Relaxed structures: P6/mmm FeSn(0001) on Pmc21 AlGaN2(010) [wurtzite (10-10)]

2 cells of FeSn(0001) on 3 of AlGaN2(010), with [11-20] along [001]; the film is strained by +2.9% and −3.8% in the plane and +0.5% along its normal. The learned potential PET-MAD placed the film on the substrate, for up to three pairs of terminations. DFT then relaxed up to 6 Å on each side of the interface, with the rest of the substrate held and the rest of the film rigid, and the same atoms of each slab alone.

The interface (24 Al, 18 Fe, 24 Ga, 48 N and 18 Sn atoms), relaxed in r2SCAN+rVV10:
132
Lattice="0 5.0877 0 -9.4244 0 0 0 0 48" pbc="T T F"
N -6.283 1.965 7.388
N -3.141 1.965 7.388
N 0 1.965 7.388
Ga -6.283 0.17 7.602
Ga -3.142 0.17 7.602
Ga 0 0.17 7.602
Al -7.853 2.531 8.151
Al -4.711 2.531 8.151
Al -1.57 2.531 8.151
N -7.853 4.422 8.257
N -4.712 4.422 8.257
N -1.57 4.422 8.257
N -7.854 1.895 9.992
N -4.713 1.895 9.992
N -1.571 1.895 9.992
Al -7.854 0.012 10.076
Al -4.712 0.012 10.076
Al -1.571 0.012 10.076
Ga -6.283 2.53 10.92
Ga -3.142 2.53 10.92
Ga 0 2.53 10.92
N -6.283 4.499 10.902
N -3.142 4.499 10.902
N 0 4.499 10.902
Ga -6.283 0.002 12.76
Ga -3.141 0.002 12.76
Ga 0 0.002 12.76
N -6.283 1.963 12.789
N -3.141 1.963 12.789
N 0 1.963 12.789
Al -7.854 2.544 13.661
Al -4.712 2.544 13.661
Al -1.571 2.544 13.661
N -7.854 4.433 13.698
N -4.712 4.433 13.698
N -1.571 4.433 13.698
N -7.854 1.889 15.426
N -4.712 1.889 15.426
N -1.571 1.889 15.426
Al -7.854 0 15.463
Al -4.712 0 15.463
Al -1.571 0 15.463
N -6.283 4.507 16.335
N -3.141 4.507 16.335
N 0 4.507 16.335
Ga -6.283 2.546 16.364
Ga -3.141 2.546 16.364
Ga 0 2.546 16.364
Ga -6.283 0.002 18.195
Ga -3.141 0.002 18.195
Ga 0 0.002 18.195
N -6.283 1.963 18.224
N -3.141 1.963 18.224
N 0 1.963 18.224
Al -7.854 2.544 19.096
Al -4.712 2.544 19.096
Al -1.571 2.544 19.096
N -7.854 4.433 19.133
N -4.712 4.433 19.133
N -1.571 4.433 19.133
Al -7.854 0 20.898
Al -4.712 0 20.898
Al -1.571 0 20.898
N -7.854 1.889 20.861
N -4.712 1.889 20.861
N -1.571 1.889 20.861
Ga -6.283 2.546 21.799
Ga -3.141 2.546 21.799
Ga 0 2.546 21.799
N -6.283 4.507 21.77
N -3.141 4.507 21.77
N 0 4.507 21.77
Ga -6.271 0.004 23.629
Ga -3.153 0.003 23.629
N -6.264 1.959 23.646
N -3.161 1.959 23.646
N 0 1.955 23.641
Ga 0 5.08 23.643
Al -7.847 2.536 24.498
Al -4.712 2.548 24.543
Al -1.578 2.535 24.499
N -7.825 4.42 24.552
N -4.713 4.443 24.621
N -1.599 4.42 24.552
N -7.837 1.857 26.233
N -1.588 1.856 26.234
N -4.712 1.894 26.321
Al -7.831 5.066 26.331
Al -1.594 5.065 26.332
Al -4.713 5.087 26.403
N 0.001 4.441 27.032
Ga -0.001 2.477 27.228
Ga -6.319 2.494 27.25
Ga -3.104 2.495 27.251
N -6.279 4.528 27.389
N -3.147 4.526 27.385
Fe -4.704 4.671 29.122
Sn -9.421 4.75 29.174
Fe -7.004 0.906 29.309
Fe -2.401 0.921 29.321
Fe -7.059 3.39 29.448
Fe -2.36 3.397 29.452
Fe -0.004 2.198 29.632
Sn -4.709 2.13 29.967
Sn -6.237 4.692 31.646
Sn -3.187 4.696 31.647
Sn -7.898 2.13 31.701
Sn -1.524 2.134 31.705
Fe -7.068 0.866 33.932
Fe -2.356 0.866 33.932
Sn -4.712 2.138 33.932
Fe 0.001 2.138 33.932
Fe -7.068 3.41 33.932
Fe -2.356 3.41 33.932
Fe -4.712 4.682 33.932
Sn 0.001 4.682 33.932
Sn -7.853 2.138 36.184
Sn -1.57 2.138 36.184
Sn -6.282 4.682 36.184
Sn -3.141 4.682 36.184
Fe -7.068 0.866 38.436
Fe -2.356 0.866 38.436
Sn -4.712 2.138 38.436
Fe 0.001 2.138 38.436
Fe -7.068 3.41 38.436
Fe -2.356 3.41 38.436
Fe -4.712 4.682 38.436
Sn 0.001 4.682 38.436
Sn -7.853 2.138 40.688
Sn -1.57 2.138 40.688
Sn -6.282 4.682 40.688
Sn -3.141 4.682 40.688

The strained slab of P6/mmm FeSn(0001) alone (18 Fe and 18 Sn atoms), relaxed in r2SCAN+rVV10:
36
Lattice="0 5.0877 0 -9.4244 0 0 0 0 25.6" pbc="T T F"
Sn -4.711 2.033 6.707
Sn -9.423 4.577 6.707
Fe -2.355 0.759 7.139
Fe -7.067 3.303 7.139
Fe -7.068 0.762 7.204
Fe -9.421 2.033 7.186
Fe -2.356 3.306 7.204
Fe -4.708 4.576 7.186
Sn -7.897 2.031 9.417
Sn -1.524 2.028 9.414
Sn -6.236 4.572 9.414
Sn -3.185 4.575 9.417
Fe -7.067 0.755 11.674
Fe -2.355 0.755 11.674
Fe -9.423 2.027 11.674
Sn -4.711 2.027 11.674
Fe -7.067 3.299 11.674
Fe -2.355 3.299 11.674
Sn -9.423 4.571 11.674
Fe -4.711 4.571 11.674
Sn -7.853 2.027 13.926
Sn -1.57 2.027 13.926
Sn -6.282 4.571 13.926
Sn -3.14 4.571 13.926
Fe -7.067 0.755 16.178
Fe -2.355 0.755 16.178
Fe -9.423 2.027 16.178
Sn -4.711 2.027 16.178
Fe -7.067 3.299 16.178
Fe -2.355 3.299 16.178
Sn -9.423 4.571 16.178
Fe -4.711 4.571 16.178
Sn -7.853 2.027 18.43
Sn -1.57 2.027 18.43
Sn -6.282 4.571 18.43
Sn -3.14 4.571 18.43

The interface (24 Al, 18 Fe, 24 Ga, 48 N and 18 Sn atoms), relaxed in r2SCAN+rVV10:
132
Lattice="0 5.0877 0 -9.4244 0 0 0 0 48" pbc="T T F"
N -6.283 1.965 7.332
N -3.141 1.965 7.332
N 0 1.965 7.332
Ga -6.283 0.17 7.545
Ga -3.142 0.17 7.545
Ga 0 0.17 7.545
Al -7.853 2.531 8.094
Al -4.711 2.531 8.094
Al -1.57 2.531 8.094
N -7.853 4.422 8.2
N -4.712 4.422 8.2
N -1.57 4.422 8.2
N -7.854 1.895 9.936
N -4.713 1.895 9.936
N -1.571 1.895 9.936
Al -7.854 0.012 10.02
Al -4.712 0.012 10.02
Al -1.571 0.012 10.02
N -6.283 4.499 10.845
N -3.142 4.499 10.845
N 0 4.499 10.845
Ga -6.283 2.53 10.863
Ga -3.142 2.53 10.863
Ga 0 2.53 10.863
Ga -6.283 0.002 12.703
Ga -3.141 0.002 12.703
Ga 0 0.002 12.703
N -6.283 1.963 12.732
N -3.141 1.963 12.732
N 0 1.963 12.732
Al -7.854 2.544 13.604
Al -4.712 2.544 13.604
Al -1.571 2.544 13.604
N -7.854 4.433 13.642
N -4.712 4.433 13.642
N -1.571 4.433 13.642
Al -7.854 0 15.407
Al -4.712 0 15.407
Al -1.571 0 15.407
N -7.854 1.889 15.369
N -4.712 1.889 15.369
N -1.571 1.889 15.369
Ga -6.283 2.546 16.308
Ga -3.141 2.546 16.308
Ga 0 2.546 16.308
N -6.283 4.507 16.279
N -3.141 4.507 16.279
N 0 4.507 16.279
Ga -6.283 0.002 18.138
Ga -3.141 0.002 18.138
Ga 0 0.002 18.138
N -6.283 1.963 18.167
N -3.141 1.963 18.167
N 0 1.963 18.167
Al -7.854 2.544 19.039
Al -4.712 2.544 19.039
Al -1.571 2.544 19.039
N -7.854 4.433 19.076
N -4.712 4.433 19.076
N -1.571 4.433 19.076
Al -7.854 0 20.842
Al -4.712 0 20.842
Al -1.571 0 20.842
N -7.854 1.889 20.804
N -4.712 1.889 20.804
N -1.571 1.889 20.804
Ga -6.283 2.546 21.743
Ga -3.141 2.546 21.743
Ga 0 2.546 21.743
N -6.283 4.507 21.714
N -3.141 4.507 21.714
N 0 4.507 21.714
Ga -3.137 0.005 23.572
Ga -0.004 0.005 23.572
N -6.283 1.959 23.579
N -3.124 1.963 23.6
N -0.017 1.963 23.6
Ga -6.283 5.085 23.578
Al -7.854 2.552 24.428
Al -4.712 2.552 24.428
Al -1.571 2.554 24.482
N -7.872 4.435 24.496
N -4.694 4.435 24.495
N -1.571 4.444 24.542
N -7.849 1.873 26.169
N -4.716 1.872 26.168
Al -1.571 0.002 26.316
N -1.571 1.894 26.305
Al -7.813 5.079 26.294
Al -4.754 5.079 26.293
Ga -9.365 2.547 27.133
Ga -3.201 2.546 27.134
Ga -6.282 2.618 27.078
N -6.283 4.49 27.083
N -3.142 4.496 27.175
N -0.002 4.497 27.175
Sn -3.123 4.809 29.354
Sn -0.033 4.806 29.356
Sn -7.862 2.198 29.476
Sn -4.721 2.199 29.474
Fe -1.581 4.763 31.603
Fe -8.644 0.948 31.688
Fe -3.939 0.948 31.687
Fe -6.292 2.216 31.713
Sn -1.579 2.221 31.659
Fe -8.648 3.492 31.658
Fe -3.935 3.492 31.657
Sn -6.291 4.758 31.723
Sn -7.821 2.227 33.938
Sn -4.763 2.227 33.938
Sn -3.103 4.764 33.922
Sn -0.057 4.764 33.922
Fe -8.648 0.954 36.179
Fe -3.936 0.954 36.179
Fe -6.292 2.226 36.179
Sn -1.58 2.226 36.179
Fe -8.648 3.498 36.179
Fe -3.936 3.498 36.179
Sn -6.292 4.77 36.179
Fe -1.58 4.77 36.179
Sn -7.863 2.226 38.431
Sn -4.721 2.226 38.431
Sn -3.151 4.77 38.431
Sn -0.009 4.77 38.431
Fe -8.648 0.954 40.683
Fe -3.936 0.954 40.683
Fe -6.292 2.226 40.683
Sn -1.58 2.226 40.683
Fe -8.648 3.498 40.683
Fe -3.936 3.498 40.683
Sn -6.292 4.77 40.683
Fe -1.58 4.77 40.683

The strained slab of P6/mmm FeSn(0001) alone (18 Fe and 18 Sn atoms), relaxed in r2SCAN+rVV10:
36
Lattice="0 5.0877 0 -9.4244 0 0 0 0 25.6" pbc="T T F"
Sn -7.829 2.224 7.116
Sn -4.754 2.223 7.116
Sn -3.117 4.768 7.116
Sn -0.041 4.767 7.116
Fe -8.648 0.952 9.435
Fe -3.936 0.952 9.437
Fe -6.292 2.224 9.444
Sn -1.58 2.224 9.399
Fe -8.648 3.496 9.437
Fe -3.936 3.496 9.435
Sn -6.292 4.768 9.399
Fe -1.579 4.768 9.444
Sn -7.82 2.225 11.688
Sn -4.764 2.226 11.688
Sn -3.107 4.769 11.688
Sn -0.051 4.769 11.688
Fe -8.648 0.954 13.926
Fe -3.936 0.954 13.926
Fe -6.292 2.227 13.926
Sn -1.58 2.227 13.926
Fe -8.648 3.498 13.926
Fe -3.936 3.498 13.926
Sn -6.292 4.77 13.926
Fe -1.58 4.77 13.926
Sn -7.862 2.227 16.178
Sn -4.721 2.227 16.178
Sn -3.15 4.77 16.178
Sn -0.009 4.77 16.178
Fe -8.648 0.954 18.43
Fe -3.936 0.954 18.43
Fe -6.292 2.227 18.43
Sn -1.58 2.227 18.43
Fe -8.648 3.498 18.43
Fe -3.936 3.498 18.43
Sn -6.292 4.77 18.43
Fe -1.58 4.77 18.43
